Relaxed structures: amorphous SiO2/HfO2 with an oxide layer of 75% P and 25% Mg

Each slab has the added oxide between SiO2 below and HfO2 above. Learned potentials melted, quenched and relaxed it. DFT then relaxed only its middle, for up to 12 steps.

A slab (Hf24Mg2O113P6Si24), relaxed in r2SCAN:
169
Lattice="10.5 0 0 0 10.5 0 0 0 30" pbc="T T F"
O 3.78 10.468 5.243
O 1.109 0.936 5.322
O 9.047 0.356 5.533
O 6.567 9.819 5.502
O 8.426 7.992 5.66
Si 2.573 0.771 6.003
Si 8.095 9.594 6.034
Si 10.237 1.318 6.157
O 10.096 2.97 6.167
O 6.473 6.124 6.159
Si 5.128 10.182 6.167
O 3.135 2.263 6.341
O 8.878 5.301 6.406
Si 7.968 6.648 6.516
O 5.051 3.951 6.686
O 5.435 1.147 6.849
Si 4.541 2.48 7.137
Si 9.962 4.317 7.129
O 4.681 8.892 7.052
Si 5.628 5.337 7.31
O 0.673 5.413 7.409
O 2.347 10.496 7.438
O 8.275 9.634 7.647
O 10.433 0.871 7.712
O 2.32 7.533 7.827
O 4.578 6.407 7.917
O 7.896 7.128 8.085
Si 3.906 7.888 8.066
Si 0.96 6.769 8.303
O 10.276 7.886 8.29
Si 1.273 0.52 8.543
O 6.603 4.826 8.508
O 9.624 3.639 8.576
Si 8.754 8.41 8.599
O 4.354 2.448 8.744
O 1.868 1.823 9.266
O 2.517 4.308 9.402
O 4.173 8.377 9.59
Si 3.076 2.812 9.679
O 0.99 10 9.806
O 1.1 6.384 9.855
Si 9.394 3.487 10.137
Si 6.819 5.08 10.109
O 8.556 8.677 10.159
Si 1.476 4.971 10.477
O 7.018 6.655 10.542
O 8.995 1.991 10.575
O 8.179 4.4 10.575
O 0.27 3.946 10.813
O 5.653 4.509 11.058
Si 4.639 8.165 11.124
Si 8.201 7.49 11.235
O 3.307 2.765 11.28
O 6.024 9.04 11.377
Si 0.854 9.96 11.433
O 9.545 6.564 11.56
O 4.531 6.672 11.657
O 2.162 5.115 11.918
O 10.009 0.123 11.979
Si 8.954 1.31 12.035
O 2.129 0.305 12.085
O 0.725 8.494 12.112
O 3.527 8.878 12.096
O 4.695 0.558 12.331
O 7.449 0.756 12.332
Si 5.248 5.382 12.413
Si 2.868 3.769 12.492
Si 6.178 10.24 12.532
Si 10.015 7.606 12.739
O 8.422 8.224 12.736
P 3.413 10.259 12.795
O 9.647 2.393 13.093
O 4.184 4.376 13.203
O 1.704 2.908 13.301
O 6.441 5.921 13.288
O 6.08 9.509 13.924
P 0.291 2.973 14.011
O 10.409 7.074 14.192
Mg 6.431 7.556 14.267
O 3.293 10.192 14.265
O 10.497 4.427 14.365
O 4.444 7.384 14.79
O 0.354 2.265 15.337
O 2.106 6.896 15.274
Mg 4.778 9.523 15.505
P 0.594 7.372 15.591
P 3.545 7.029 15.939
O 0.458 8.761 16.007
O 6.499 8.289 16.091
Hf 0.219 4.144 16.488
O 0.085 6.264 16.544
O 5.088 0.443 16.734
O 3.849 5.794 16.786
O 4.921 2.983 16.855
O 3.621 8.161 16.998
O 1.973 3.662 17.176
O 9.081 3.541 17.311
P 7.212 8.329 17.406
P 5.315 1.673 17.541
O 8.148 7.13 17.539
O 7.997 9.613 17.655
O 6.678 1.664 18.27
Hf 3.564 3.768 18.284
O 6.064 8.22 18.524
Hf 4.247 6.914 18.741
O 0.097 4.993 18.844
O 5.274 5.07 18.824
O 4.384 1.795 18.853
O 0.126 8.639 18.889
Hf 9.523 6.838 19.036
O 10.045 1.534 19.103
Hf 9.104 3.472 19.258
O 2.831 5.515 19.259
Hf 9.187 10.153 19.254
O 8.224 5.404 19.75
O 2.295 3.136 19.916
O 3.111 7.957 19.907
O 2.274 0.061 20.107
O 8.374 8.212 20.065
O 7.562 0.109 20.302
Hf 6.03 1.596 20.31
O 7.488 3.081 20.339
Hf 1.137 1.559 20.437
Hf 1.339 4.943 20.431
Hf 6.387 4.912 20.445
Hf 1.452 8.796 20.429
Hf 6.511 8.787 20.535
O 0.302 6.787 20.811
O 5.508 6.882 20.785
O 10.43 3.414 20.945
O 5.106 3.355 20.988
O 5.186 10.302 20.957
O 10.375 10.29 20.985
O 1.169 1.595 22.574
O 6.422 1.596 22.58
O 1.172 5.092 22.572
O 6.421 5.097 22.581
O 1.171 8.593 22.574
O 6.424 8.593 22.578
O 3.896 1.598 22.776
O 9.142 1.597 22.768
O 3.894 5.099 22.775
O 9.144 5.099 22.767
O 3.894 8.6 22.776
O 9.146 8.597 22.768
Hf 10.259 3.348 23.054
Hf 5.01 3.35 23.065
Hf 10.26 6.848 23.055
Hf 5.008 6.85 23.066
Hf 5.01 10.348 23.067
Hf 10.259 10.348 23.056
Hf 2.423 1.597 24.16
Hf 7.676 1.595 24.162
Hf 2.422 5.095 24.161
Hf 7.678 5.098 24.162
Hf 2.421 8.596 24.162
Hf 7.678 8.594 24.162
O 1.129 3.348 24.528
O 6.383 3.35 24.537
O 1.129 6.847 24.529
O 6.382 6.852 24.536
O 1.13 10.347 24.529
O 6.384 10.346 24.537
O 3.571 3.348 24.588
O 8.823 3.348 24.581
O 3.568 6.848 24.589
O 8.825 6.846 24.585
O 3.57 10.348 24.591
O 8.825 10.346 24.584

A slab (Hf24Mg2O113P6Si24), relaxed in r2SCAN:
169
Lattice="10.5 0 0 0 10.5 0 0 0 30" pbc="T T F"
O 0.8 4.905 5.336
O 2.121 7.28 5.32
O 3.674 9.359 5.625
O 4.831 1.484 5.73
O 0.813 2.128 5.682
O 10.127 7.461 5.691
O 3.021 3.514 5.797
Si 0.868 6.426 5.904
O 6.137 9.443 5.961
Si 1.425 3.586 6.085
O 0.05 10.174 6.094
Si 4.831 10.38 6.204
Si 3.241 7.932 6.292
Si 4.372 2.923 6.485
O 5.405 4.219 6.47
O 4.287 6.705 6.476
Si 9.913 8.779 6.645
O 6.742 6.724 6.713
Si 0.687 0.964 6.831
O 8.355 8.876 6.875
Si 6.857 8.357 6.957
Si 5.452 5.758 7.083
O 1.055 6.288 7.522
O 2.126 0.716 7.574
O 1.073 3.748 7.66
O 2.691 8.242 7.809
O 4.603 10.493 7.796
O 4.023 2.496 8.028
O 10.264 1.556 8.055
O 0.096 8.623 8.107
Si 3.498 0.993 8.426
Si 1.317 7.613 8.412
O 6.269 8.581 8.443
O 5.309 5.519 8.69
Si 0.381 2.865 8.814
O 9.546 3.113 9.789
O 3.494 0.812 9.999
O 1.501 2.606 9.993
O 1.376 7.326 9.978
Si 6.066 8.586 10.028
Si 5.571 5.778 10.239
O 4.521 8.907 10.352
O 6.447 7.102 10.523
O 6.484 4.54 10.687
O 6.936 9.638 10.918
O 4.157 5.966 10.979
Si 3.664 10.093 11.024
Si 9.423 2.429 11.278
O 2.224 9.497 11.334
O 9.596 0.704 11.361
Si 1.437 8.113 11.381
Si 1.65 3 11.629
O 2.039 4.576 11.563
O 10.431 8.75 11.655
O 5.411 2.537 11.921
O 8.01 2.816 11.925
Si 6.619 3.615 11.973
Si 3.018 5.703 12.098
O 0.099 2.984 12.189
O 4.327 0.105 12.383
O 2.129 7.06 12.391
P 9.919 10.051 12.38
Si 7.03 9.68 12.543
O 2.503 2.124 12.622
Si 5.204 1.316 12.938
O 8.591 9.509 12.948
O 6.644 0.608 13.185
O 6.213 8.469 13.199
O 6.427 4.535 13.303
O 3.822 5.236 13.417
O 0.288 10.45 13.515
Si 5.211 5.145 14.197
O 4.708 1.892 14.372
Mg 2.189 1.992 14.62
Si 5.801 8.148 14.746
O 5.539 6.561 14.828
O 1.853 3.925 14.902
O 4.351 8.912 14.917
O 2.469 0.066 15.184
O 5.125 4.119 15.482
Mg 0.391 10.039 15.461
P 4.857 2.57 15.789
O 6.931 8.565 15.762
P 3.225 9.438 15.865
O 0.32 1.5 15.984
O 0.843 5.932 16.116
O 2.168 8.354 16.06
P 1.699 4.662 16.198
O 8.938 3.182 16.39
O 6.153 2.213 16.478
O 3.579 2.273 16.467
O 9.832 8.672 16.506
P 10.229 2.572 16.904
O 2.989 4.964 16.947
O 7.636 5.851 16.854
O 0.797 3.704 17.129
Hf 7.137 3.988 17.2
O 3.935 9.825 17.164
Hf 8.006 7.724 17.264
Hf 0.771 7.51 17.431
O 10.092 2.027 18.34
O 5.486 4.369 18.518
O 9.591 7.052 18.61
O 6.595 8.081 18.577
O 1.394 9.092 18.605
O 2.139 6.707 18.742
O 6.436 0.344 18.8
O 7.806 3.281 18.834
Hf 4.34 0.192 18.975
Hf 3.601 5.259 18.977
O 2.464 0.977 19.118
O 8.93 10.379 19.228
O 2.23 3.924 19.328
Hf 0.535 0.259 19.388
P 7.565 0.224 19.824
O 4.614 1.819 20.122
O 4.188 6.868 20.202
Hf 9.323 2.989 20.314
Hf 6.058 3.31 20.273
Hf 2.255 8.072 20.326
Hf 5.997 7.817 20.437
Hf 2.632 2.524 20.495
O 10.316 4.635 20.491
O 4.138 9.45 20.48
O 7.635 1.546 20.638
Hf 9.513 6.467 20.575
O 0.588 1.904 20.679
O 7.221 9.612 20.837
O 4.252 4.235 20.852
O 7.567 6.82 20.861
O 7.697 4.22 21.008
O 0.784 7.06 21.046
O 0.919 9.7 20.956
O 2.4 3.106 22.518
O 5.897 3.108 22.52
O 9.399 3.102 22.523
O 2.399 8.354 22.534
O 5.898 8.355 22.535
O 9.398 8.351 22.533
O 2.4 0.38 22.722
O 5.902 0.38 22.724
O 9.4 0.375 22.727
O 2.399 5.632 22.719
O 5.905 5.632 22.724
O 9.402 5.63 22.72
Hf 0.65 4.518 23.004
Hf 4.151 4.52 23.004
Hf 7.652 4.518 23.008
Hf 0.651 9.766 23.018
Hf 4.15 9.767 23.018
Hf 7.649 9.765 23.02
Hf 2.401 1.857 24.104
Hf 5.901 1.856 24.105
Hf 9.401 1.851 24.106
Hf 2.401 7.099 24.114
Hf 5.902 7.101 24.115
Hf 9.402 7.098 24.114
O 0.651 0.708 24.536
O 4.151 0.709 24.535
O 7.651 0.707 24.54
O 0.653 3.146 24.475
O 4.147 3.148 24.475
O 7.646 3.145 24.477
O 0.65 5.952 24.535
O 4.15 5.953 24.534
O 7.656 5.952 24.538
O 0.651 8.393 24.49
O 4.149 8.393 24.49
O 7.646 8.392 24.491

A slab (Hf24Mg2O113P6Si24), relaxed in r2SCAN:
169
Lattice="10.5 0 0 0 10.5 0 0 0 30" pbc="T T F"
O 8.537 1.519 5.479
O 7.627 9.33 5.515
O 7.318 6.586 5.581
O 9.685 7.836 5.711
O 0.241 3.421 5.822
O 8.149 4.062 5.754
O 1.026 5.926 5.985
Si 9.214 2.897 6.138
O 5.529 4.662 6.126
Si 8.112 7.9 6.146
Si 7.677 0.293 6.21
Si 7.079 5.138 6.316
O 2.837 4.144 6.373
O 6.146 0.677 6.643
Si 1.261 4.443 6.623
Si 0.442 7.311 6.564
O 1.574 8.473 6.83
Si 4.309 4.074 7.052
O 4.557 2.524 7.364
O 8.451 0.153 7.628
O 9.367 2.627 7.736
O 7.882 7.853 7.766
O 7.405 5.312 7.907
Si 5.653 1.527 7.963
O 10.353 6.924 8.015
O 3.285 7.091 8.127
O 0.984 4.418 8.243
Si 2.449 8.462 8.213
Si 8.473 1.536 8.496
O 4.376 4.827 8.486
O 7.002 2.208 8.566
O 3.362 9.729 8.561
Si 7.291 6.694 8.755
O 5.745 7.101 8.904
Si 4.351 6.326 9.062
O 5.138 0.733 9.278
O 1.387 8.537 9.424
Si 0.369 7.317 9.54
Si 0.858 4.544 9.794
Si 3.845 10.481 9.875
O 9.134 1.301 9.953
O 1.197 6.08 10.161
O 9.842 4.275 10.269
O 7.689 6.524 10.286
O 2.908 1.048 10.66
O 1.857 3.629 10.66
O 4.163 6.074 10.695
O 9.81 7.755 10.657
O 3.972 9.236 10.927
Si 8.764 1.343 11.538
Si 8.663 6.978 11.471
O 7.64 0.176 11.638
Si 9.446 4.154 11.845
O 8.445 2.906 11.906
Si 4.175 5.381 12.155
Si 2.793 1.039 12.295
Si 1.812 3.782 12.286
O 5.101 4.044 12.34
O 8.967 5.637 12.3
O 5.913 8.983 12.454
Si 4.401 9.421 12.473
O 9.92 0.913 12.559
O 8.169 8.052 12.589
O 0.277 3.903 12.746
O 2.672 5.09 12.67
Si 7.363 9.556 12.742
O 1.717 10.472 12.799
O 4.186 0.454 12.883
O 2.512 2.488 12.905
O 6.381 2.071 13.279
O 4.807 6.343 13.316
Si 0.331 0.091 13.633
P 5.782 3.349 13.634
O 3.615 8.445 13.56
O 6.971 4.479 13.941
O 10.362 9.07 13.88
O 7.802 9.861 14.232
P 4.449 7.407 14.376
O 5.757 8.02 14.841
Hf 8.851 8.234 14.783
O 4.916 3.446 14.863
O 0.484 0.88 15.036
O 8.292 6.247 15.009
P 7.272 5.162 15.318
O 3.727 6.916 15.627
O 6.016 5.744 15.969
O 10.289 7.789 16.196
O 7.723 4.103 16.341
O 1.254 5.68 16.358
O 7.708 8.696 16.55
Mg 5.556 3.172 16.736
O 4.632 9.406 16.848
Hf 5.693 7.625 16.901
O 2.598 0.33 16.968
Hf 0.674 0.952 17.021
O 9.121 0.261 17.149
P 0.308 6.661 17.063
O 4.824 1.442 17.259
P 4.043 0.175 17.448
Hf 3.001 5.699 17.514
P 8.094 9.738 17.625
O 3.993 4.031 17.653
O 9.691 5.919 17.782
O 0.802 2.661 17.86
O 1.262 7.307 18.133
O 6.756 10.315 18.093
O 6.964 6.77 18.247
O 4.434 6.872 18.319
Hf 8.082 4.809 18.43
O 6.356 3.479 18.733
O 8.676 9.033 18.855
O 0.806 10.398 18.885
O 4.032 10.425 19.031
O 9.207 3.459 19.316
O 2.267 5.113 19.292
Hf 4.364 3.388 19.553
Hf 0.764 3.403 19.773
O 2.662 2.231 19.928
Hf 6.131 0.023 20.03
Hf 6.035 6.631 20.025
Hf 9.629 10.326 20.121
Hf 2.293 0.037 20.218
O 7.932 0.918 20.221
Hf 1.293 6.987 20.191
O 7.536 5.337 20.258
O 2.52 8.579 20.408
Mg 7.595 2.993 20.483
O 5.268 1.73 20.594
O 4.854 5.067 20.579
O 5.68 8.62 20.551
O 0.141 1.545 20.675
O 0.197 5.241 20.663
O 10.378 8.523 20.698
O 6.563 3.361 22.245
O 6.561 6.865 22.247
O 6.561 10.372 22.243
O 1.316 3.356 22.265
O 1.314 6.861 22.268
O 1.316 10.363 22.267
O 4.034 3.363 22.449
O 4.032 6.865 22.445
O 4.032 10.364 22.447
O 9.289 3.358 22.453
O 9.289 6.862 22.455
O 9.288 10.361 22.451
Hf 5.151 1.614 22.727
Hf 10.406 1.61 22.747
Hf 5.15 5.114 22.728
Hf 10.403 5.109 22.75
Hf 5.149 8.616 22.726
Hf 10.405 8.612 22.75
Hf 2.571 3.36 23.847
Hf 7.811 3.359 23.834
Hf 2.571 6.862 23.848
Hf 7.812 6.862 23.834
Hf 2.571 10.362 23.848
Hf 7.812 10.363 23.832
O 1.275 1.614 24.224
O 6.519 1.619 24.204
O 1.274 5.111 24.224
O 6.518 5.116 24.201
O 1.275 8.613 24.225
O 6.519 8.621 24.197
O 3.72 1.611 24.265
O 8.961 1.609 24.266
O 3.718 5.114 24.262
O 8.958 5.109 24.265
O 3.719 8.612 24.264
O 8.959 8.613 24.267

A slab (Hf24Mg2O113P6Si24), relaxed in r2SCAN:
169
Lattice="10.5 0 0 0 10.5 0 0 0 30" pbc="T T F"
O 0.289 7.352 5.452
O 8.168 8.371 5.45
O 7.539 0.433 5.61
O 5.524 9.154 5.582
O 8.546 5.795 5.66
O 2.95 8.216 5.657
O 7.878 3.098 5.986
Si 9.219 7.242 5.985
Si 7.068 9.426 6.052
O 3.415 0.221 6.312
Si 4.06 9.236 6.311
O 9.895 1.526 6.379
O 10.325 4.081 6.357
Si 1.636 7.568 6.378
Si 8.265 1.59 6.487
O 1.94 2.366 6.505
Si 8.732 4.411 6.478
Si 0.412 2.685 6.922
O 2.099 6.208 7.151
Si 2.875 1.327 7.356
O 9.375 7.399 7.602
O 1.203 8.597 7.568
O 7.112 9.356 7.684
O 4.313 8.902 7.862
O 4.19 2.051 8.002
O 8.316 4.594 8.022
O 7.849 1.303 8.066
O 9.588 9.929 8.316
Si 10.303 8.498 8.365
O 1.874 0.763 8.546
O 0.317 2.795 8.55
O 5.764 4.244 8.551
O 3.12 4.274 8.576
Si 2.657 5.803 8.625
Si 8.041 10.284 8.651
Si 4.426 3.384 8.904
O 3.954 6.67 9.081
Si 7.23 4.541 9.225
Si 4.043 8.28 9.311
Si 0.984 1.703 9.546
O 1.425 5.896 9.685
O 10.432 8.066 9.909
O 7.339 6 9.953
O 2.661 8.723 10.055
O 7.699 10.037 10.179
O 5.161 8.879 10.321
O 4.579 2.994 10.45
O 7.57 3.464 10.439
O 10.357 1.03 10.497
O 2.064 2.298 10.592
Si 0.514 6.759 10.696
O 9.716 5.972 11.236
Si 3.501 2.17 11.284
O 4.074 0.662 11.398
Si 8.108 6.282 11.362
Si 2.269 8.704 11.643
Si 7.768 9.437 11.681
Si 4.86 9.74 11.685
O 7.895 7.827 11.78
O 1.448 7.332 11.91
O 1.306 9.957 11.928
Si 10.486 0.38 11.99
Si 7.608 3.571 12.073
O 4.354 5.092 12.285
O 7.545 5.164 12.417
O 6.335 9.863 12.356
O 9.086 10.133 12.356
O 3.669 8.919 12.478
O 6.396 2.608 12.682
O 3.192 2.863 12.761
O 8.913 2.937 12.769
O 0.424 1.463 13.143
P 3.826 4.25 13.35
O 4.782 1.097 13.939
Si 9.977 2.565 13.946
Mg 2.757 0.876 14.106
P 5.707 2.265 14.061
O 4.924 3.619 14.342
O 2.844 4.876 14.329
O 1.662 9.819 14.582
O 0.226 3.783 14.655
O 6.698 2.157 15.175
O 9.425 1.869 15.319
O 2.754 2.04 15.582
O 2.222 7.66 15.689
P 1.325 8.909 15.712
O 4.941 6.23 16.016
O 10.386 8.495 15.951
Hf 2.871 5.822 16.12
O 7.305 7.312 16.277
O 8.013 10.052 16.414
Hf 7.878 1.423 16.7
Hf 10.289 3.431 16.653
O 1.064 5.175 16.814
P 5.873 7.173 16.794
O 8.412 4.015 16.948
P 2.889 2.472 16.999
O 3.591 3.9 17.035
O 5.2 8.502 17.017
O 1.745 9.778 17.022
Hf 8.72 8.481 17.332
O 1.499 2.583 17.662
O 3.676 1.526 17.921
O 9.438 1.821 17.933
O 6.528 1.135 18.192
O 3.128 6.27 18.21
O 6.099 6.366 18.2
O 9.333 6.603 18.208
Mg 5.627 9.88 18.348
O 1.365 7.873 18.55
P 1.171 9.393 18.451
O 10.202 9.683 18.529
Hf 0.625 5.882 18.673
Hf 8.05 4.88 18.762
O 6.139 3.834 18.89
Hf 4.415 4.799 18.851
O 7.376 8.765 18.851
O 10.172 4.153 18.972
O 2.216 9.866 19.458
O 4.711 8.688 19.744
O 3.27 3.598 19.78
Hf 2.93 1.694 19.906
Hf 9.752 2.186 19.902
Hf 6.559 2.095 19.967
Hf 6.399 7.517 20.025
Hf 3.029 7.598 19.963
O 8.148 3.43 20.163
O 8.193 0.962 20.439
O 4.764 1.06 20.436
O 1.04 1.385 20.432
O 7.82 6.144 20.381
O 1.484 6.189 20.442
O 4.606 6.186 20.412
O 2.91 2.211 22.103
O 6.406 2.208 22.102
O 9.909 2.206 22.102
O 2.902 7.459 22.098
O 6.409 7.457 22.099
O 9.911 7.456 22.1
O 2.908 4.933 22.293
O 6.41 4.931 22.293
O 9.909 4.928 22.289
O 2.909 10.185 22.294
O 6.409 10.181 22.291
O 9.909 10.181 22.291
Hf 1.16 0.801 22.585
Hf 4.66 0.802 22.586
Hf 8.159 0.799 22.584
Hf 4.659 6.049 22.581
Hf 8.161 6.048 22.582
Hf 1.158 6.05 22.582
Hf 2.908 3.465 23.686
Hf 6.408 3.463 23.685
Hf 9.909 3.464 23.684
Hf 2.907 8.713 23.682
Hf 6.408 8.714 23.681
Hf 9.909 8.713 23.683
O 4.655 7.423 24.049
O 1.159 2.173 24.057
O 4.66 2.174 24.058
O 8.158 2.172 24.053
O 1.156 4.615 24.111
O 4.658 4.615 24.111
O 8.16 4.614 24.112
O 1.158 7.422 24.055
O 8.161 7.422 24.052
O 1.157 9.864 24.111
O 4.659 9.864 24.111
O 8.158 9.863 24.111

A slab (Hf24Mg2O113P6Si24), relaxed in r2SCAN:
169
Lattice="10.5 0 0 0 10.5 0 0 0 30" pbc="T T F"
O 8.62 4.161 5.37
O 0.747 5.16 5.528
O 5.714 4.137 5.563
O 2.702 7.331 5.656
O 5.277 7.773 5.842
O 3.892 2.138 5.99
Si 7.195 4.681 6.041
O 7.341 6.293 5.979
Si 10.064 4.243 6.19
Si 2.022 5.938 6.245
O 3.81 9.864 6.167
O 3.202 4.806 6.279
Si 4.367 3.67 6.413
Si 3.845 8.242 6.41
O 0.061 2.708 6.539
O 7.486 8.92 6.628
Si 6.628 7.547 6.696
O 9.301 0.423 6.809
Si 3.911 0.792 6.948
O 9.757 8.275 7.542
Si 8.727 9.537 7.46
O 7.202 4.192 7.579
O 9.688 4.899 7.641
O 1.394 6.51 7.628
Si 9.943 1.676 7.663
O 5.21 1.019 7.944
O 2.667 0.768 7.959
O 4.679 3.568 8.002
O 3.847 7.892 8.014
O 6.277 7.185 8.263
Si 0.535 7.675 8.348
Si 8.517 4.153 8.498
O 8.979 2.593 8.615
O 1.433 8.998 8.592
O 0.371 0.977 8.795
Si 5.148 2.332 8.931
O 8.257 10.079 8.91
Si 1.675 0.043 8.996
Si 4.896 7.31 9.121
O 10.367 7.165 9.747
O 8.419 4.958 9.842
O 3.797 2.18 9.875
O 6.376 2.538 9.975
O 4.738 5.99 10.055
O 4.986 8.541 10.124
O 2.297 6.528 10.487
Si 8.348 10.205 10.512
O 2.107 0.155 10.563
O 8.491 1.274 10.872
Si 2.919 2.733 11.098
O 1.248 2.942 11.074
Si 3.566 5.7 11.146
O 9.498 9.225 11.118
Si 9.845 7.647 11.203
O 7.015 9.695 11.213
Si 7.303 2.306 11.307
O 3.568 4.154 11.406
Si 8.777 5.039 11.396
Si 5.554 9.148 11.488
O 8.656 6.63 11.704
O 7.855 3.795 11.914
O 10.28 4.67 11.938
Si 2.095 7.358 11.9
O 4.578 10.389 11.862
Si 2.932 0.047 12.02
O 2.774 8.786 12.064
O 3.036 1.727 12.331
O 0.547 7.464 12.287
P 0.529 3.369 12.444
O 3.245 6.405 12.633
O 6.79 1.822 12.736
O 5.465 8.153 12.748
O 9.939 2.418 12.952
O 1.56 3.63 13.485
O 2.687 10.397 13.717
Hf 4.13 8.986 13.959
Hf 8.12 2.606 14.072
Mg 2.528 1.927 14.39
O 7.695 4.354 14.637
O 5.47 10.279 14.566
O 4.319 1.914 15.287
O 6.869 1.72 15.376
P 5.502 1.01 15.514
O 0.995 1.743 15.615
O 3.791 8.082 15.718
O 7.854 6.776 15.841
O 9.3 2.946 16.07
O 5.678 4.592 16.481
P 10.42 1.955 16.634
Hf 7.873 4.671 16.574
O 3.007 4.708 16.733
O 5.533 0.371 16.9
O 9.653 0.663 16.977
O 6.128 8.216 16.95
P 7.507 7.506 17.11
Si 4.529 7.94 17.103
P 4.421 4.826 17.225
O 9.674 5.504 17.163
O 8.431 8.548 17.707
O 4.35 6.404 17.779
O 0.532 2.447 17.977
O 7.262 6.305 18.078
O 0.994 6.89 18.242
P 10.302 5.926 18.442
O 4.12 8.858 18.377
O 7.658 3.84 18.537
O 0.732 9.616 18.648
O 3.861 1.176 18.715
O 4.325 4.156 18.654
Hf 9.257 10.226 18.746
O 7.477 0.71 18.845
Hf 5.558 0.152 18.891
Hf 2.498 5.362 18.936
O 0.582 4.703 19.023
Mg 2.289 0.144 19.118
O 9.461 6.521 19.57
O 9.512 1.448 20.012
Hf 7.449 5.504 20.012
Hf 7.622 2.45 20.078
Hf 3.928 2.587 20.128
Hf 0.438 2.809 20.054
Hf 0.805 8.238 20.092
O 2.613 6.823 20.166
O 2.068 1.691 20.304
O 5.729 1.657 20.294
O 5.871 6.653 20.294
Hf 4.395 7.878 20.27
O 2.492 4.135 20.511
O 9.564 9.199 20.524
O 5.63 9.431 20.524
O 9.154 4.012 20.644
O 6.213 4.083 20.647
O 2.446 9.308 20.615
O 0.639 2.831 22.24
O 4.138 2.837 22.238
O 7.646 2.831 22.24
O 0.643 8.08 22.248
O 4.142 8.085 22.246
O 7.651 8.08 22.249
O 0.638 0.108 22.443
O 4.14 0.11 22.438
O 7.643 0.107 22.442
O 0.641 5.359 22.441
O 4.143 5.363 22.433
O 7.643 5.36 22.438
Hf 2.392 4.248 22.722
Hf 5.891 4.249 22.721
Hf 9.392 4.246 22.726
Hf 2.389 9.497 22.73
Hf 5.89 9.498 22.73
Hf 9.392 9.495 22.734
Hf 0.639 1.586 23.828
Hf 4.139 1.586 23.822
Hf 7.641 1.583 23.826
Hf 0.642 6.831 23.832
Hf 4.144 6.833 23.828
Hf 7.645 6.83 23.831
O 2.389 2.881 24.197
O 5.888 2.88 24.192
O 9.39 2.879 24.202
O 2.396 5.686 24.25
O 5.892 5.686 24.249
O 2.391 8.129 24.204
O 5.893 8.129 24.202
O 9.395 8.127 24.211
O 2.39 0.44 24.253
O 5.888 0.44 24.25
O 9.389 0.438 24.256
O 9.391 5.685 24.254
